Relaxed structures from a DFT study of N on O's site at the threading screw (c-type) dislocation in ZnO (P63mc)

They can include metastable forms and reference structures, such as a clean host or a free molecule. Learned potentials proposed many of the starting structures, and made any amorphous part.

The defect in the perfect supercell (NO335Zn336, net moment 1 μB), relaxed in r2SCAN:
672
Lattice="17.7938 -19.6126 0 21.0291 19.6126 0 0 0 10.4225" pbc="T T T"
Zn 14.566 -12.147 0.001
Zn 33.981 4.668 0.002
Zn 16.211 -14.961 0.054
O 17.782 -17.75 1.939
O 19.408 -14.93 1.937
O 3.227 1.872 1.947
O 16.155 -14.93 2.021
O 22.645 -14.937 1.955
O 11.327 -12.142 1.976
O 14.559 -12.138 1.979
O 17.79 -12.135 1.967
O 21.035 -12.131 1.964
O 24.267 -12.137 1.962
O 9.708 -9.339 1.971
O 12.942 -9.338 1.972
O 16.175 -9.336 1.973
O 19.412 -9.335 1.966
O 22.651 -9.333 1.965
O 25.884 -9.337 1.964
O 8.088 -6.537 1.967
O 11.323 -6.537 1.969
O 14.557 -6.536 1.97
O 17.792 -6.535 1.968
O 21.029 -6.534 1.966
O 24.267 -6.533 1.966
O 27.501 -6.536 1.965
O 30.735 -6.539 1.965
O 6.468 -3.733 1.964
O 9.704 -3.735 1.966
O 12.938 -3.735 1.967
O 16.174 -3.734 1.967
O 19.41 -3.734 1.967
O 22.647 -3.733 1.966
O 25.883 -3.733 1.966
O 29.118 -3.735 1.966
O 32.352 -3.738 1.966
O 1.613 -0.937 1.956
O 4.848 -0.93 1.96
O 8.084 -0.933 1.963
O 11.319 -0.934 1.965
O 14.555 -0.934 1.966
O 17.792 -0.933 1.966
O 21.028 -0.933 1.967
O 24.264 -0.932 1.967
O 27.5 -0.933 1.968
O 30.735 -0.934 1.968
O 33.968 -0.936 1.966
O 37.201 -0.945 1.964
O 6.463 1.869 1.959
O 9.7 1.867 1.963
O 12.937 1.867 1.965
O 16.173 1.867 1.966
O 19.41 1.867 1.966
O 22.647 1.868 1.967
O 25.883 1.869 1.968
O 29.118 1.869 1.97
O 32.351 1.868 1.973
O 35.582 1.869 1.967
O 8.084 4.67 1.961
O 11.32 4.668 1.963
O 14.556 4.668 1.965
O 17.793 4.668 1.966
O 21.03 4.668 1.967
O 24.266 4.669 1.968
O 27.502 4.67 1.97
O 30.737 4.67 1.973
O 33.969 4.669 1.979
O 9.706 7.472 1.963
O 12.94 7.469 1.964
O 16.176 7.468 1.965
O 19.412 7.469 1.966
O 22.649 7.47 1.967
O 25.885 7.471 1.968
O 29.121 7.471 1.971
O 11.324 10.273 1.965
O 14.559 10.27 1.965
O 17.794 10.269 1.965
O 21.031 10.27 1.966
O 24.267 10.271 1.966
O 27.502 10.273 1.968
O 16.176 13.07 1.965
O 19.412 13.069 1.965
O 22.648 13.072 1.964
O 25.883 13.075 1.965
O 17.792 15.869 1.965
O 21.028 15.871 1.962
O 24.263 15.877 1.962
Zn 14.548 -15.885 2.62
Zn 17.796 -15.879 2.571
Zn 21.021 -15.871 2.566
Zn 12.945 -13.076 2.607
Zn 16.177 -13.061 2.619
Zn 19.413 -13.066 2.58
Zn 22.649 -13.072 2.588
Zn 11.325 -10.273 2.6
Zn 14.559 -10.27 2.603
Zn 17.795 -10.268 2.597
Zn 21.032 -10.264 2.592
Zn 24.266 -10.27 2.591
Zn 27.5 -10.274 2.591
Zn 9.705 -7.471 2.596
Zn 12.94 -7.47 2.598
Zn 16.175 -7.468 2.597
Zn 19.411 -7.467 2.594
Zn 22.648 -7.465 2.593
Zn 25.883 -7.469 2.592
Zn 29.117 -7.472 2.592
Zn 4.851 -4.669 2.591
Zn 8.085 -4.668 2.593
Zn 11.321 -4.669 2.594
Zn 14.556 -4.668 2.595
Zn 17.792 -4.667 2.595
Zn 21.029 -4.666 2.594
Zn 24.265 -4.666 2.594
Zn 27.5 -4.669 2.594
Zn 30.734 -4.671 2.593
Zn 3.231 -1.866 2.587
Zn 6.464 -1.865 2.589
Zn 9.701 -1.866 2.592
Zn 12.937 -1.867 2.593
Zn 16.174 -1.866 2.594
Zn 19.41 -1.866 2.594
Zn 22.646 -1.866 2.594
Zn 25.882 -1.866 2.595
Zn 29.117 -1.868 2.595
Zn 32.351 -1.871 2.594
Zn 35.583 -1.876 2.593
Zn 1.609 0.936 2.567
Zn 4.841 0.939 2.584
Zn 8.08 0.936 2.588
Zn 11.318 0.935 2.591
Zn 14.555 0.934 2.593
Zn 17.792 0.935 2.593
Zn 21.028 0.935 2.594
Zn 24.265 0.935 2.595
Zn 27.5 0.935 2.596
Zn 30.734 0.933 2.598
Zn 33.968 0.93 2.597
Zn 37.199 0.926 2.581
Zn 6.465 3.737 2.586
Zn 9.701 3.735 2.59
Zn 12.938 3.735 2.591
Zn 16.175 3.735 2.593
Zn 19.411 3.735 2.594
Zn 22.648 3.736 2.594
Zn 25.884 3.736 2.596
Zn 29.119 3.736 2.599
Zn 32.352 3.735 2.604
Zn 8.088 6.537 2.589
Zn 11.322 6.536 2.591
Zn 14.558 6.535 2.592
Zn 17.794 6.536 2.593
Zn 21.03 6.536 2.594
Zn 24.267 6.537 2.595
Zn 27.503 6.537 2.597
Zn 30.738 6.537 2.601
Zn 12.94 9.337 2.592
Zn 16.176 9.336 2.592
Zn 19.413 9.337 2.593
Zn 22.649 9.338 2.594
Zn 25.884 9.339 2.595
Zn 29.119 9.339 2.597
Zn 14.557 12.137 2.593
Zn 17.794 12.137 2.592
Zn 21.03 12.138 2.592
Zn 24.266 12.139 2.593
Zn 27.5 12.142 2.594
Zn 16.173 14.937 2.593
Zn 19.411 14.938 2.591
Zn 22.648 14.94 2.59
Zn 21.028 17.739 2.589
O 21.032 -15.877 4.545
O 1.62 0.929 4.546
O 14.565 -15.879 4.598
O 17.802 -15.882 4.55
O 12.947 -13.078 4.586
O 16.182 -13.079 4.597
O 19.413 -13.065 4.557
O 22.649 -13.073 4.566
O 11.326 -10.275 4.579
O 14.561 -10.278 4.583
O 17.795 -10.271 4.575
O 21.031 -10.266 4.57
O 24.266 -10.271 4.569
O 27.5 -10.273 4.57
O 9.706 -7.472 4.575
O 12.941 -7.473 4.577
O 16.175 -7.471 4.576
O 19.411 -7.468 4.572
O 22.648 -7.466 4.571
O 25.883 -7.469 4.571
O 29.117 -7.472 4.571
O 4.852 -4.67 4.569
O 8.086 -4.669 4.571
O 11.322 -4.67 4.573
O 14.557 -4.669 4.574
O 17.792 -4.668 4.573
O 21.028 -4.666 4.572
O 24.265 -4.666 4.572
O 27.5 -4.668 4.572
O 30.734 -4.671 4.572
O 3.234 -1.869 4.565
O 6.467 -1.867 4.568
O 9.702 -1.868 4.57
O 12.938 -1.868 4.572
O 16.174 -1.867 4.572
O 19.41 -1.866 4.572
O 22.646 -1.865 4.572
O 25.883 -1.865 4.573
O 29.117 -1.867 4.573
O 32.351 -1.87 4.572
O 35.584 -1.874 4.57
O 4.847 0.936 4.564
O 8.083 0.934 4.567
O 11.319 0.934 4.57
O 14.556 0.934 4.571
O 17.792 0.935 4.572
O 21.029 0.935 4.573
O 24.265 0.936 4.573
O 27.501 0.936 4.574
O 30.737 0.934 4.576
O 33.971 0.932 4.576
O 37.199 0.926 4.558
O 6.469 3.736 4.564
O 9.703 3.735 4.568
O 12.939 3.735 4.57
O 16.175 3.735 4.571
O 19.412 3.736 4.572
O 22.648 3.736 4.573
O 25.885 3.737 4.574
O 29.122 3.737 4.577
O 32.359 3.737 4.583
O 8.088 6.538 4.567
O 11.323 6.536 4.569
O 14.558 6.536 4.57
O 17.794 6.536 4.571
O 21.031 6.536 4.572
O 24.267 6.537 4.573
O 27.503 6.537 4.576
O 30.739 6.537 4.58
O 12.94 9.337 4.57
O 16.176 9.337 4.571
O 19.413 9.337 4.571
O 22.649 9.338 4.572
O 25.885 9.338 4.573
O 29.12 9.339 4.576
O 14.557 12.138 4.571
O 17.794 12.137 4.571
O 21.03 12.138 4.571
O 24.266 12.139 4.571
O 27.501 12.14 4.573
O 16.174 14.938 4.571
O 19.411 14.938 4.569
O 22.647 14.94 4.568
O 21.029 17.74 4.567
Zn 17.793 -17.752 5.169
Zn 16.195 -14.953 5.206
Zn 19.417 -14.939 5.169
Zn 22.643 -14.943 5.189
Zn 11.328 -12.142 5.208
Zn 14.564 -12.144 5.217
Zn 17.8 -12.138 5.207
Zn 21.032 -12.136 5.19
Zn 24.266 -12.139 5.194
Zn 9.708 -9.339 5.204
Zn 12.944 -9.34 5.207
Zn 16.178 -9.338 5.204
Zn 19.413 -9.335 5.2
Zn 22.65 -9.335 5.197
Zn 25.883 -9.338 5.197
Zn 8.088 -6.537 5.2
Zn 11.324 -6.538 5.202
Zn 14.558 -6.537 5.202
Zn 17.793 -6.535 5.201
Zn 21.029 -6.534 5.199
Zn 24.266 -6.534 5.198
Zn 27.5 -6.536 5.198
Zn 30.735 -6.539 5.198
Zn 6.469 -3.734 5.197
Zn 9.704 -3.735 5.199
Zn 12.939 -3.735 5.2
Zn 16.174 -3.735 5.2
Zn 19.41 -3.734 5.2
Zn 22.646 -3.733 5.199
Zn 25.883 -3.734 5.199
Zn 29.118 -3.736 5.199
Zn 32.352 -3.738 5.199
Zn 1.616 -0.932 5.19
Zn 4.848 -0.931 5.192
Zn 8.084 -0.933 5.196
Zn 11.319 -0.934 5.198
Zn 14.556 -0.934 5.199
Zn 17.792 -0.933 5.199
Zn 21.028 -0.933 5.2
Zn 24.264 -0.932 5.2
Zn 27.5 -0.933 5.201
Zn 30.735 -0.934 5.201
Zn 33.969 -0.937 5.2
Zn 37.204 -0.94 5.191
Zn 3.227 1.872 5.187
Zn 6.464 1.869 5.192
Zn 9.701 1.868 5.196
Zn 12.937 1.867 5.197
Zn 16.174 1.867 5.199
Zn 19.41 1.868 5.199
Zn 22.647 1.868 5.2
Zn 25.883 1.869 5.201
Zn 29.119 1.868 5.203
Zn 32.355 1.867 5.205
Zn 35.59 1.861 5.208
Zn 8.085 4.67 5.194
Zn 11.321 4.668 5.196
Zn 14.557 4.668 5.198
Zn 17.793 4.668 5.199
Zn 21.03 4.669 5.199
Zn 24.266 4.669 5.201
Zn 27.503 4.67 5.203
Zn 30.74 4.669 5.207
Zn 33.976 4.668 5.218
Zn 9.706 7.471 5.196
Zn 12.94 7.469 5.197
Zn 16.176 7.469 5.198
Zn 19.412 7.469 5.199
Zn 22.648 7.47 5.2
Zn 25.885 7.471 5.201
Zn 29.121 7.471 5.204
Zn 11.324 10.273 5.197
Zn 14.558 10.27 5.198
Zn 17.794 10.27 5.198
Zn 21.03 10.27 5.198
Zn 24.266 10.272 5.199
Zn 27.502 10.273 5.201
Zn 16.176 13.07 5.198
Zn 19.412 13.071 5.197
Zn 22.648 13.072 5.197
Zn 25.883 13.075 5.198
Zn 17.793 15.871 5.197
Zn 21.029 15.873 5.195
Zn 24.263 15.877 5.195
O 17.792 -17.766 7.137
O 19.429 -14.93 7.137
O 16.221 -14.968 7.194
O 22.647 -14.94 7.168
O 14.574 -12.154 7.196
O 11.332 -12.145 7.187
O 17.794 -12.141 7.185
O 21.036 -12.131 7.167
O 24.268 -12.137 7.172
O 9.71 -9.341 7.182
O 12.947 -9.345 7.186
O 16.176 -9.339 7.183
O 19.411 -9.336 7.178
O 22.651 -9.333 7.175
O 25.884 -9.337 7.175
O 8.089 -6.538 7.179
O 11.325 -6.54 7.181
O 14.558 -6.538 7.181
O 17.792 -6.536 7.179
O 21.029 -6.534 7.177
O 24.266 -6.533 7.176
O 27.501 -6.536 7.177
O 30.735 -6.539 7.177
O 6.469 -3.734 7.176
O 9.704 -3.736 7.177
O 12.939 -3.736 7.178
O 16.174 -3.735 7.179
O 19.41 -3.734 7.178
O 22.646 -3.733 7.178
O 25.883 -3.733 7.178
O 29.118 -3.735 7.178
O 32.352 -3.737 7.177
O 1.616 -0.937 7.169
O 4.849 -0.931 7.172
O 8.084 -0.933 7.174
O 11.32 -0.934 7.176
O 14.556 -0.934 7.177
O 17.792 -0.934 7.178
O 21.028 -0.933 7.178
O 24.265 -0.932 7.178
O 27.501 -0.932 7.179
O 30.735 -0.933 7.18
O 33.969 -0.935 7.178
O 37.202 -0.945 7.168
O 3.226 1.873 7.168
O 6.464 1.869 7.171
O 9.701 1.867 7.174
O 12.937 1.867 7.176
O 16.174 1.867 7.177
O 19.41 1.867 7.178
O 22.647 1.868 7.178
O 25.884 1.869 7.18
O 29.12 1.869 7.181
O 32.355 1.868 7.183
O 35.59 1.868 7.186
O 8.086 4.67 7.173
O 11.321 4.668 7.175
O 14.557 4.668 7.176
O 17.793 4.668 7.177
O 21.03 4.668 7.178
O 24.267 4.669 7.179
O 27.505 4.669 7.182
O 30.745 4.668 7.186
O 33.991 4.665 7.197
O 9.707 7.472 7.174
O 12.941 7.469 7.176
O 16.176 7.468 7.176
O 19.413 7.469 7.177
O 22.649 7.469 7.178
O 25.886 7.47 7.18
O 29.123 7.47 7.183
O 11.324 10.273 7.176
O 14.559 10.27 7.176
O 17.794 10.269 7.176
O 21.031 10.27 7.177
O 24.267 10.271 7.178
O 27.503 10.272 7.18
O 16.176 13.07 7.176
O 19.412 13.07 7.176
O 22.648 13.071 7.176
O 25.883 13.074 7.177
O 17.792 15.869 7.175
O 21.029 15.87 7.173
O 24.264 15.875 7.174
Zn 14.585 -15.878 7.823
Zn 17.85 -15.908 7.82
Zn 21.027 -15.87 7.796
Zn 12.948 -13.078 7.819
Zn 16.19 -13.096 7.823
Zn 19.421 -13.072 7.793
Zn 22.649 -13.071 7.795
Zn 11.327 -10.275 7.812
Zn 14.565 -10.281 7.813
Zn 17.796 -10.273 7.808
Zn 21.032 -10.267 7.801
Zn 24.266 -10.27 7.802
Zn 27.5 -10.273 7.802
Zn 9.706 -7.472 7.807
Zn 12.942 -7.475 7.809
Zn 16.176 -7.471 7.808
Zn 19.411 -7.468 7.806
Zn 22.648 -7.466 7.803
Zn 25.883 -7.469 7.803
Zn 29.117 -7.472 7.804
Zn 4.852 -4.67 7.803
Zn 8.086 -4.669 7.804
Zn 11.322 -4.671 7.806
Zn 14.557 -4.669 7.806
Zn 17.792 -4.668 7.806
Zn 21.028 -4.667 7.805
Zn 24.265 -4.666 7.804
Zn 27.5 -4.668 7.805
Zn 30.734 -4.671 7.804
Zn 3.233 -1.869 7.798
Zn 6.465 -1.865 7.801
Zn 9.701 -1.868 7.803
Zn 12.937 -1.867 7.804
Zn 16.174 -1.867 7.805
Zn 19.41 -1.866 7.805
Zn 22.646 -1.865 7.805
Zn 25.883 -1.865 7.806
Zn 29.118 -1.867 7.806
Zn 32.352 -1.87 7.806
Zn 35.586 -1.875 7.802
Zn 1.61 0.931 7.796
Zn 4.843 0.938 7.796
Zn 8.081 0.935 7.8
Zn 11.318 0.934 7.803
Zn 14.555 0.934 7.804
Zn 17.792 0.934 7.805
Zn 21.029 0.935 7.805
Zn 24.265 0.936 7.806
Zn 27.502 0.935 7.807
Zn 30.737 0.934 7.808
Zn 33.972 0.932 7.808
Zn 37.209 0.924 7.793
Zn 6.468 3.737 7.798
Zn 9.703 3.735 7.801
Zn 12.939 3.735 7.803
Zn 16.175 3.735 7.804
Zn 19.412 3.735 7.805
Zn 22.649 3.736 7.806
Zn 25.886 3.736 7.807
Zn 29.124 3.736 7.809
Zn 32.364 3.735 7.814
Zn 8.089 6.538 7.8
Zn 11.323 6.536 7.802
Zn 14.558 6.535 7.803
Zn 17.794 6.536 7.804
Zn 21.031 6.536 7.805
Zn 24.267 6.537 7.806
Zn 27.504 6.537 7.808
Zn 30.741 6.537 7.812
Zn 12.941 9.337 7.803
Zn 16.176 9.336 7.803
Zn 19.413 9.337 7.804
Zn 22.649 9.337 7.805
Zn 25.885 9.338 7.806
Zn 29.12 9.339 7.809
Zn 14.557 12.138 7.803
Zn 17.794 12.137 7.803
Zn 21.03 12.138 7.803
Zn 24.266 12.139 7.804
Zn 27.501 12.141 7.806
Zn 16.174 14.938 7.803
Zn 19.411 14.938 7.802
Zn 22.647 14.94 7.801
Zn 21.027 17.739 7.796
O 14.579 -15.87 9.803
N 17.792 -15.876 9.779
O 21.006 -15.852 9.777
O 12.947 -13.077 9.797
O 16.18 -13.093 9.803
O 22.654 -13.067 9.774
O 19.434 -13.021 9.771
O 11.326 -10.275 9.79
O 14.562 -10.28 9.792
O 17.792 -10.266 9.786
O 21.037 -10.251 9.779
O 24.268 -10.268 9.78
O 27.501 -10.274 9.781
O 9.706 -7.472 9.786
O 12.941 -7.474 9.787
O 16.174 -7.469 9.787
O 19.41 -7.465 9.784
O 22.65 -7.46 9.781
O 25.883 -7.468 9.782
O 29.117 -7.472 9.782
O 4.851 -4.668 9.781
O 8.085 -4.668 9.783
O 11.321 -4.67 9.784
O 14.556 -4.669 9.785
O 17.792 -4.667 9.784
O 21.028 -4.665 9.783
O 24.265 -4.664 9.783
O 27.5 -4.668 9.783
O 30.733 -4.671 9.783
O 3.227 -1.863 9.777
O 6.461 -1.862 9.78
O 9.7 -1.867 9.782
O 12.937 -1.867 9.783
O 16.173 -1.866 9.784
O 19.41 -1.866 9.784
O 22.646 -1.865 9.784
O 25.883 -1.865 9.784
O 29.117 -1.867 9.784
O 32.349 -1.87 9.784
O 35.574 -1.887 9.779
O 1.585 0.939 9.777
O 4.83 0.946 9.775
O 8.076 0.937 9.779
O 11.316 0.934 9.781
O 14.555 0.934 9.783
O 17.792 0.935 9.783
O 21.029 0.935 9.784
O 24.265 0.936 9.784
O 27.501 0.936 9.786
O 30.735 0.935 9.787
O 33.965 0.932 9.787
O 37.171 0.886 9.772
O 6.459 3.739 9.777
O 9.7 3.735 9.78
O 12.937 3.735 9.781
O 16.175 3.735 9.782
O 19.412 3.736 9.783
O 22.649 3.736 9.784
O 25.886 3.737 9.786
O 29.123 3.737 9.788
O 32.363 3.737 9.793
O 8.09 6.537 9.778
O 11.323 6.535 9.78
O 14.558 6.535 9.782
O 17.794 6.535 9.782
O 21.031 6.536 9.783
O 24.268 6.537 9.784
O 27.504 6.538 9.787
O 30.74 6.537 9.79
O 12.94 9.336 9.781
O 16.176 9.336 9.782
O 19.413 9.336 9.782
O 22.649 9.337 9.783
O 25.885 9.338 9.784
O 29.12 9.339 9.787
O 14.556 12.136 9.782
O 17.793 12.136 9.782
O 21.031 12.137 9.782
O 24.267 12.139 9.782
O 27.5 12.142 9.784
O 16.17 14.933 9.781
O 19.41 14.935 9.781
O 22.649 14.938 9.78
O 21.026 17.733 9.775
Zn 17.728 -17.735 10.366
Zn 19.369 -14.889 10.365
Zn 22.636 -14.935 10.4
Zn 11.328 -12.142 10.421
Zn 17.794 -12.134 10.409
Zn 21.052 -12.115 10.409
Zn 24.27 -12.136 10.406
Zn 9.708 -9.339 10.415
Zn 12.945 -9.342 10.416
Zn 16.175 -9.335 10.417
Zn 19.412 -9.334 10.409
Zn 22.655 -9.326 10.409
Zn 25.886 -9.336 10.408
Zn 8.088 -6.536 10.411
Zn 11.324 -6.538 10.413
Zn 14.557 -6.536 10.414
Zn 17.792 -6.534 10.412
Zn 21.029 -6.533 10.41
Zn 24.268 -6.531 10.41
Zn 27.501 -6.536 10.41
Zn 30.735 -6.539 10.409
Zn 6.467 -3.731 10.408
Zn 9.703 -3.734 10.41
Zn 12.938 -3.735 10.411
Zn 16.174 -3.734 10.411
Zn 19.41 -3.733 10.411
Zn 22.646 -3.733 10.41
Zn 25.884 -3.732 10.411
Zn 29.118 -3.735 10.411
Zn 32.351 -3.738 10.41
Zn 37.195 -0.967 10.409
Zn 1.606 -0.931 10.401
Zn 4.843 -0.924 10.404
Zn 8.081 -0.932 10.407
Zn 11.318 -0.933 10.409
Zn 14.555 -0.934 10.41
Zn 17.791 -0.933 10.411
Zn 21.028 -0.932 10.411
Zn 24.264 -0.932 10.411
Zn 27.5 -0.932 10.412
Zn 30.735 -0.934 10.412
Zn 33.969 -0.937 10.41
Zn 3.205 1.884 10.391
Zn 6.455 1.87 10.403
Zn 9.697 1.867 10.407
Zn 12.935 1.867 10.409
Zn 16.173 1.867 10.41
Zn 19.41 1.868 10.411
Zn 22.647 1.868 10.411
Zn 25.883 1.869 10.412
Zn 29.118 1.869 10.414
Zn 32.351 1.868 10.417
Zn 35.584 1.865 10.409
Zn 8.081 4.669 10.405
Zn 11.319 4.667 10.407
Zn 14.556 4.667 10.409
Zn 17.793 4.668 10.41
Zn 21.03 4.669 10.411
Zn 24.267 4.669 10.412
Zn 27.504 4.67 10.414
Zn 30.742 4.669 10.417
Zn 9.707 7.471 10.407
Zn 12.94 7.469 10.409
Zn 16.176 7.468 10.409
Zn 19.412 7.469 10.41
Zn 22.649 7.47 10.411
Zn 25.885 7.471 10.412
Zn 29.121 7.471 10.415
Zn 11.324 10.272 10.409
Zn 14.558 10.269 10.409
Zn 17.794 10.268 10.409
Zn 21.031 10.27 10.41
Zn 24.267 10.272 10.411
Zn 27.502 10.274 10.412
Zn 16.174 13.067 10.41
Zn 19.412 13.068 10.409
Zn 22.648 13.072 10.409
Zn 25.882 13.077 10.409
Zn 17.789 15.861 10.409
Zn 21.029 15.867 10.406
Zn 24.262 15.881 10.406
